Relaxed surfaces of ZnSnAs2 (I-42d)

Miller indices refer to the conventional cell with roughly a = 5.9 Å, c = 11.8 Å. A slab's termination, or an adsorbate's site, needn't be the most stable one. Unless it was free, the lattice is the bulk crystal's, which may come from another functional.

A (110) slab (12 As, 6 Sn and 6 Zn atoms), relaxed in r2SCAN:
24
Lattice="7.1962 0 0 -2.4168 6.7783 0 0 0 24.8398" pbc="T T F"
As 2.252 5.914 6.947
As -0.007 2.63 7.058
Sn 6.881 0.116 7.676
Zn 2.152 3.632 7.739
Zn 1.352 6.689 9.138
As 3.599 2.393 9.249
Sn -1.158 3.363 9.298
As -1.028 5.984 9.402
As 2.506 5.944 11.228
Sn 2.467 3.321 11.434
Zn -2.35 6.739 11.396
As -0.003 2.423 11.479
Zn -1.142 3.35 13.444
As -1.212 5.813 13.36
Sn 1.258 6.711 13.406
As 3.715 2.555 13.612
As 0.18 2.594 15.438
Sn -2.367 6.752 15.542
As 2.391 5.782 15.591
Zn 2.56 3.3 15.702
Zn 3.361 0.243 17.101
Sn 5.672 3.505 17.164
As -1.216 6.019 17.782
As 3.46 2.525 17.893

A (211) slab (20 As, 10 Sn and 10 Zn atoms), relaxed in r2SCAN with the first 15 atoms held:
40
Lattice="7.1962 0 0 0.0271 10.9806 0 0 0 26.8782" pbc="T T F"
As 2.466 2.247 11.359
Sn 3.625 8.631 11.62
As 1.173 9.452 12.059
Sn 2.417 4.71 12.26
As 7.161 5.604 12.52
Zn 1.208 0.789 12.9
As 6.064 1.537 13.101
Zn 0.027 7.848 13.54
As 4.882 8.524 13.919
Sn 6.015 3.927 14.18
As 3.563 4.748 14.618
Sn 4.807 0.006 14.82
As 2.355 0.9 15.08
Zn 3.625 7.065 15.46
As 1.284 7.813 15.661
Sn 5.021 4.153 7.196
As 2.374 4.019 7.278
As 1.065 0.026 7.8
As 7.045 6.959 8.457
Zn 3.211 10.517 8.588
Zn 1.993 5.941 8.748
Sn 1.244 2.421 9.005
As 5.96 3.163 9.467
Sn 0.146 9.259 9.596
As 4.953 10.328 10.119
Zn 6.131 5.535 10.243
As 3.702 6.241 10.526
Zn 4.803 1.674 10.984
Zn 2.533 3.118 16.197
As 0.129 3.787 16.527
Sn 1.235 10.145 16.823
As 5.892 0.108 17.245
Sn 0.189 6.279 17.389
Zn 5.552 2.56 17.633
As 4.975 7.2 17.583
Zn 4.392 9.453 18.235
As 3.398 3.005 18.582
Sn 3.447 5.533 18.739
As 2.191 9.469 19.24
As 1.508 7.1 19.609

A (001) slab (24 As, 12 Sn and 12 Zn atoms), relaxed in r2SCAN:
48
Lattice="5.8646 0 0 0 11.7293 0 0 0 31.9237" pbc="T T F"
As 3.778 2 7.09
As 2.042 3.812 7.072
Sn 5.844 2.917 8.537
Sn 0.717 9.536 8.696
Zn 2.609 5.346 8.847
Zn 3.256 0.453 8.87
As 1.526 7.303 9.91
As 4.317 10.248 9.97
As 1.433 1.415 10.16
As 4.378 4.388 10.17
Zn 2.919 8.755 11.417
Zn 2.884 2.924 11.521
Sn 0.001 5.953 11.58
Sn 5.76 11.694 11.649
As 1.445 4.288 13.01
As 4.352 7.526 13.017
As 1.46 10.076 12.992
As 4.3 1.603 13.059
Zn 5.823 2.941 14.464
Sn 2.911 5.879 14.483
Zn 5.847 8.812 14.497
Sn 2.866 11.705 14.517
As 1.252 1.466 15.962
As 4.507 4.404 15.952
As 1.298 7.331 15.962
As 4.507 10.258 15.972
Sn 2.866 2.957 17.407
Zn 5.847 5.85 17.427
Sn 2.911 8.783 17.441
Zn 5.823 11.72 17.459
As 4.3 1.329 18.864
As 1.46 4.586 18.932
As 4.352 7.135 18.907
As 1.445 10.373 18.913
Sn 5.76 2.968 20.275
Sn 0.001 8.709 20.344
Zn 2.884 0.009 20.403
Zn 2.919 5.907 20.507
As 1.433 1.518 21.764
As 4.378 10.273 21.753
As 4.317 4.413 21.954
As 1.526 7.358 22.014
Zn 3.256 2.479 23.054
Zn 2.609 9.315 23.076
Sn 0.717 5.126 23.228
Sn 5.844 0.016 23.387
As 3.778 0.932 24.834
As 2.042 10.85 24.852

A (101) slab (24 As, 12 Sn and 12 Zn atoms), relaxed in r2SCAN with the first 22 atoms held:
48
Lattice="5.8646 0 0 0 13.1434 0 0 0 30.0254" pbc="T T F"
As 1.466 5.864 11.854
As 4.398 12.436 11.854
Zn 2.932 3.955 12.388
Zn 0 10.527 12.388
As 1.602 1.985 13.045
As 4.535 8.557 13.045
Zn 2.932 0.015 13.701
Zn 0 6.587 13.701
As 4.398 4.677 14.235
As 1.466 11.249 14.235
Sn 0 2.646 15.013
Sn 2.932 9.218 15.013
As 4.262 0.676 15.669
As 1.33 7.248 15.669
Sn 2.932 5.278 16.325
Sn 0 11.85 16.325
As 1.466 3.247 17.103
As 4.398 9.819 17.103
Zn 2.932 1.338 17.637
Zn 0 7.91 17.637
As 4.535 5.94 18.293
As 1.602 12.512 18.293
As 4.187 11.079 7.493
As 2.106 5.347 7.824
Zn 5.818 12.65 7.998
Zn 5.326 9.311 8.714
Zn 2.711 3.204 8.767
As 4.081 7.004 8.848
As 1.602 0.885 8.969
Sn 0.16 5.359 9.666
Sn 2.966 11.804 9.713
As 4.441 3.348 10.424
As 1.265 9.806 10.352
Sn 0.033 1.305 11.089
Sn 2.927 7.857 11.088
Zn 5.766 3.914 18.938
Zn 2.917 10.523 18.97
As 1.516 8.62 19.523
As 4.221 2.105 19.591
Sn 5.795 0.072 20.252
Sn 3.036 6.595 20.311
As 4.456 10.982 20.836
As 1.039 4.924 20.905
Sn 2.831 2.856 21.928
Sn 0.372 9.013 21.915
Zn 2.845 12.296 21.914
As 5.159 6.376 22.057
As 1.209 0.728 22.458

A (101) slab (24 As, 12 Sn and 12 Zn atoms), relaxed in r2SCAN with the first 22 atoms held:
48
Lattice="5.8646 0 0 0 13.1434 0 0 0 30.0254" pbc="T T F"
As 1.466 5.864 11.854
As 4.398 12.436 11.854
Zn 2.932 3.955 12.388
Zn 0 10.527 12.388
As 1.602 1.985 13.045
As 4.535 8.557 13.045
Zn 2.932 0.015 13.701
Zn 0 6.587 13.701
As 4.398 4.677 14.235
As 1.466 11.249 14.235
Sn 0 2.646 15.013
Sn 2.932 9.218 15.013
As 4.262 0.676 15.669
As 1.33 7.248 15.669
Sn 2.932 5.278 16.325
Sn 0 11.85 16.325
As 1.466 3.247 17.103
As 4.398 9.819 17.103
Zn 2.932 1.338 17.637
Zn 0 7.91 17.637
As 4.535 5.94 18.293
As 1.602 12.512 18.293
As 4.187 11.068 7.502
As 2.044 5.286 7.813
Zn 5.814 12.639 8.005
Zn 5.336 9.305 8.733
Zn 2.685 3.18 8.772
As 4.108 7.037 8.847
As 1.596 0.868 8.983
Sn 0.145 5.36 9.665
Sn 2.969 11.798 9.718
As 4.423 3.35 10.425
As 1.278 9.812 10.364
Sn 0.023 1.311 11.092
Sn 2.935 7.855 11.078
Zn 5.766 3.912 18.929
Zn 2.921 10.522 18.969
As 1.514 8.622 19.528
As 4.224 2.105 19.593
Sn 5.797 0.066 20.251
Sn 3.042 6.6 20.312
As 4.454 10.979 20.844
As 1.035 4.933 20.896
Sn 2.806 2.854 21.897
Sn 0.371 9.008 21.922
Zn 2.846 12.296 21.92
As 5.157 6.365 22.064
As 1.205 0.726 22.464

A (100) slab (16 As, 8 Sn and 8 Zn atoms), relaxed in r2SCAN:
32
Lattice="5.8646 0 0 0 11.7625 0 0 0 26.2815" pbc="T T F"
As 2.293 1.884 7.232
As 3.995 3.707 7.229
Sn 0.15 2.778 8.76
Sn 3.414 11.628 8.752
Zn 3.296 5.312 8.917
Zn 5.242 9.575 9.174
As 4.305 7.383 9.918
As 1.406 10.492 10.143
As 1.509 4.447 10.268
As 4.534 1.465 10.495
Zn 2.987 2.98 11.64
Sn 5.78 5.967 11.649
Sn 2.812 8.839 11.615
Zn 0.092 0.011 11.783
As 1.556 1.518 13.037
As 4.517 10.285 13.111
As 4.28 4.404 13.171
As 1.376 7.399 13.244
Zn 2.84 5.892 14.498
Sn 3.017 0.086 14.632
Zn 5.81 8.861 14.641
Sn 0.12 2.958 14.667
As 4.263 7.346 15.787
As 1.423 10.328 16.014
As 1.526 4.61 16.139
As 4.492 1.502 16.364
Zn 3.555 3.694 17.108
Zn 5.501 11.193 17.364
Sn 5.383 5.747 17.529
Sn 2.782 8.659 17.522
As 0.639 7.765 19.049
As 4.802 9.588 19.053

A (102) slab (20 As, 10 Sn and 10 Zn atoms), relaxed in r2SCAN:
40
Lattice="5.8646 0 0 0 16.6112 0 0 0 22.7783" pbc="T T F"
As 1.457 8.294 6.935
As 1.421 4.176 7.032
As 1.357 12.361 6.977
As 1.351 16.566 7.072
Zn 2.585 6.283 7.636
Zn 2.575 10.339 7.624
Sn 2.635 14.388 7.726
Sn 2.684 2.042 7.768
Sn 0.148 8.329 9.147
As 4.531 10.504 9.112
Zn 0.224 12.439 9.214
Sn 0.08 4.191 9.307
As 4.367 6.268 9.29
Zn 0.144 16.556 9.312
As 4.659 14.495 9.351
As 4.566 1.951 9.504
Zn 2.992 6.276 11.327
Sn 3.082 10.402 11.298
As 1.539 0.054 11.355
As 1.695 4.159 11.389
As 1.539 8.263 11.424
As 1.444 12.464 11.389
Zn 2.992 2.041 11.451
Sn 3.082 14.527 11.48
As 4.566 6.367 13.274
As 4.659 10.433 13.427
As 4.367 2.05 13.488
Sn 0.08 4.126 13.472
Zn 0.144 8.373 13.467
Zn 0.224 12.49 13.565
Sn 0.148 16.6 13.631
As 4.531 14.424 13.666
Sn 2.684 6.276 15.011
Zn 2.585 2.034 15.142
Sn 2.635 10.54 15.052
Zn 2.575 14.589 15.154
As 1.421 4.141 15.747
As 1.351 8.362 15.707
As 1.457 0.024 15.843
As 1.357 12.568 15.801

A (103) slab (32 As, 16 Sn and 16 Zn atoms), relaxed in r2SCAN with the first 22 atoms held:
64
Lattice="5.8646 0 0 0 21.1637 0 0 0 27.3179" pbc="T T F"
Zn 2.932 8.172 11.622
Zn 0 18.754 11.622
As 1.602 10.208 12.029
As 4.535 20.79 12.029
Zn 0 1.662 12.437
Zn 2.932 12.244 12.437
As 4.398 3.585 12.92
As 1.466 14.167 12.92
Sn 0 5.734 13.252
Sn 2.932 16.316 13.252
As 4.262 7.77 13.659
As 1.33 18.352 13.659
Sn 0 9.806 14.066
Sn 2.932 20.388 14.066
As 1.466 1.373 14.398
As 4.398 11.955 14.398
Zn 2.932 3.296 14.881
Zn 0 13.878 14.881
As 1.602 5.332 15.289
As 4.535 15.914 15.289
Zn 2.932 7.368 15.696
Zn 0 17.95 15.696
As 2.099 6.296 7.462
As 4.194 0.307 7.721
As 1.421 10.969 7.756
Sn 5.112 18.951 8.138
Sn 2.672 8.705 8.171
As 3.983 4.917 8.34
As 1.325 15.033 8.464
Zn 5.789 1.595 8.808
Zn 2.535 12.941 8.77
Zn 0.034 6.365 9.076
Zn 2.605 16.77 9.499
As 1.453 18.993 9.582
As 4.638 8.418 9.784
Sn 0.029 10.677 9.978
Sn 2.904 21.149 10.001
As 4.289 12.678 10.421
As 1.451 2.134 10.499
Sn 3.045 4.294 10.725
Sn 0.082 14.693 10.718
As 4.416 16.815 11.131
As 1.395 6.263 11.151
As 1.483 9.307 16.187
As 4.328 19.859 16.167
Sn 0.113 0.664 16.593
Sn 3.014 11.429 16.6
As 4.383 2.824 16.819
As 1.357 13.444 16.897
Sn 5.836 4.973 17.317
Sn 2.961 15.445 17.34
As 1.705 17.704 17.534
As 4.385 7.129 17.736
Zn 5.538 9.352 17.819
Zn 2.966 19.757 18.242
Zn 2.857 3.363 18.51
Zn 5.467 13.181 18.548
As 4.257 11.089 18.854
As 1.051 0.042 18.977
Sn 5.604 17.417 19.147
Sn 2.18 7.171 19.18
As 1.261 4.651 19.597
As 4.353 15.153 19.562
As 5.031 19.826 19.856

A (213) slab (20 As, 10 Sn and 10 Zn atoms), relaxed in r2SCAN with the first 16 atoms held:
40
Lattice="7.1962 0 0 2.3897 12.8941 0 0 0 25.4018" pbc="T T F"
Sn 4.807 7.111 10.632
As 7.148 11.407 11.006
Sn 8.405 9.112 11.177
As 1.16 0.328 11.5
Zn 4.807 11.113 11.722
As 4.869 2.37 11.893
Zn 6.015 0.219 12.267
As 1.271 4.556 12.489
Sn 2.417 2.219 12.812
As 4.758 6.515 13.186
Sn 6.015 4.22 13.357
As 8.356 8.33 13.68
Zn 2.417 6.221 13.902
As 4.869 10.372 14.073
Zn 6.015 8.221 14.447
As 8.467 12.558 14.669
As 2.628 11.984 7.36
As 6.344 9.432 7.641
As 3.851 1.236 7.907
Zn 4.115 10.267 8.211
Sn 7.392 11.778 8.447
Sn 1.445 0.868 8.837
As 3.784 5.287 9.018
As 7.252 3.027 9.329
As 7.08 7.713 9.324
Zn 4.754 3.007 9.422
Zn 1.765 4.581 10.015
As 3.629 9.415 10.421
Sn 2.451 10.258 14.92
As 2.486 1.484 15.449
Zn 7.276 1.483 15.65
Sn 6.121 11.955 15.825
As 6.059 3.564 15.931
Zn 3.665 3.486 16.149
As 2.271 5.491 16.325
As 5.966 7.666 16.903
Sn 3.43 7.58 17.274
Zn 7.125 9.755 17.257
As 2.347 9.925 17.56
Sn 7.129 5.295 17.73

A (116) slab (24 As, 12 Sn and 12 Zn atoms), relaxed in r2SCAN with the first 16 atoms held:
48
Lattice="8.2938 0 0 0 13.7609 0 0 0 23.626" pbc="T T F"
Zn 0 6.263 10.685
Sn 4.147 6.263 10.685
Zn 2.073 13.143 10.685
Sn 6.22 13.143 10.685
As 6.124 1.972 11.087
As 4.243 8.853 11.087
As 2.17 1.798 11.169
As 8.198 8.679 11.169
Sn 0 2.514 12.457
Zn 4.147 2.514 12.457
Sn 2.073 9.394 12.457
Zn 6.22 9.394 12.457
As 4.051 4.93 12.941
As 0.096 5.104 12.859
As 6.317 11.81 12.941
As 1.977 11.984 12.859
As 8.228 2.743 7.306
As 2.14 9.623 7.306
As 4.202 2.744 7.398
As 6.166 9.624 7.398
Sn 5.103 0.354 7.481
Sn 5.264 7.234 7.481
Zn 7.876 0.483 7.798
Zn 2.491 7.363 7.798
Sn 2.03 3.015 8.8
Zn 6.283 3.153 8.801
Sn 0.044 9.895 8.8
Zn 4.084 10.033 8.801
As 6.317 5.607 9.349
As 4.051 12.487 9.349
As 1.967 5.628 9.369
As 0.107 12.508 9.369
Zn 2.009 5.423 14.287
Sn 6.281 5.596 14.314
Zn 0.065 12.304 14.287
Sn 4.087 12.476 14.314
As 8.18 1.005 14.679
As 4.248 1.41 14.734
As 2.187 7.886 14.679
As 6.119 8.29 14.734
Sn 1.936 2.27 15.622
Zn 6.368 2.338 15.587
Sn 0.137 9.15 15.622
Zn 3.999 9.219 15.587
As 7.01 4.433 16.613
As 1.192 4.54 16.56
As 3.357 11.313 16.613
As 0.881 11.421 16.56

A (101) slab (24 As, 12 Sn and 12 Zn atoms), relaxed in r2SCAN with the first 24 atoms held:
48
Lattice="7.1962 0 0 -2.4168 10.7113 0 0 0 30.6814" pbc="T T F"
Zn 4.807 1.066 11.732
Zn 0 6.422 11.732
As 3.549 3.084 12.388
As -1.257 8.439 12.388
Zn 1.208 2.672 13.045
Zn 3.598 8.027 13.045
As 0.062 4.789 13.579
As 2.452 10.144 13.579
Sn 4.807 4.277 14.357
Sn 0 9.633 14.357
As 1.271 1.188 15.013
As 3.66 6.543 15.013
Sn 6.015 0.527 15.669
Sn 1.208 5.883 15.669
As 4.758 2.694 16.447
As -0.049 8.049 16.447
Zn 2.417 2.133 16.981
Zn 4.807 7.488 16.981
As 1.16 4.15 17.637
As 3.549 9.506 17.637
Zn 6.015 3.738 18.293
Zn 1.208 9.094 18.293
As 2.479 0.499 18.827
As 4.869 5.855 18.827
As 1.468 6.789 7.383
As 2.217 4.546 8.095
As 4.97 9.175 8.203
Zn -0.754 7.257 8.26
Sn 2.561 8.513 9.146
Sn 0.242 3.489 9.487
As 3.814 0.156 9.599
As 5.887 5.483 9.818
Sn -0.999 10.114 10.324
Sn 3.448 4.884 10.491
As 0.022 1.538 11.167
As 2.315 7.046 11.297
Sn 2.444 5.246 19.625
Sn -2.35 10.709 19.601
As 5.969 2.198 20.22
As 1.152 7.514 20.222
Sn -1.328 6.99 21.013
Sn 3.691 1.073 21.118
Zn 2.569 8.948 21.472
As 2.341 3.449 21.641
Zn -0.139 3.623 21.844
As 4.882 9.32 21.857
Zn 4.132 4.549 22.656
As -1.007 5.476 23.152
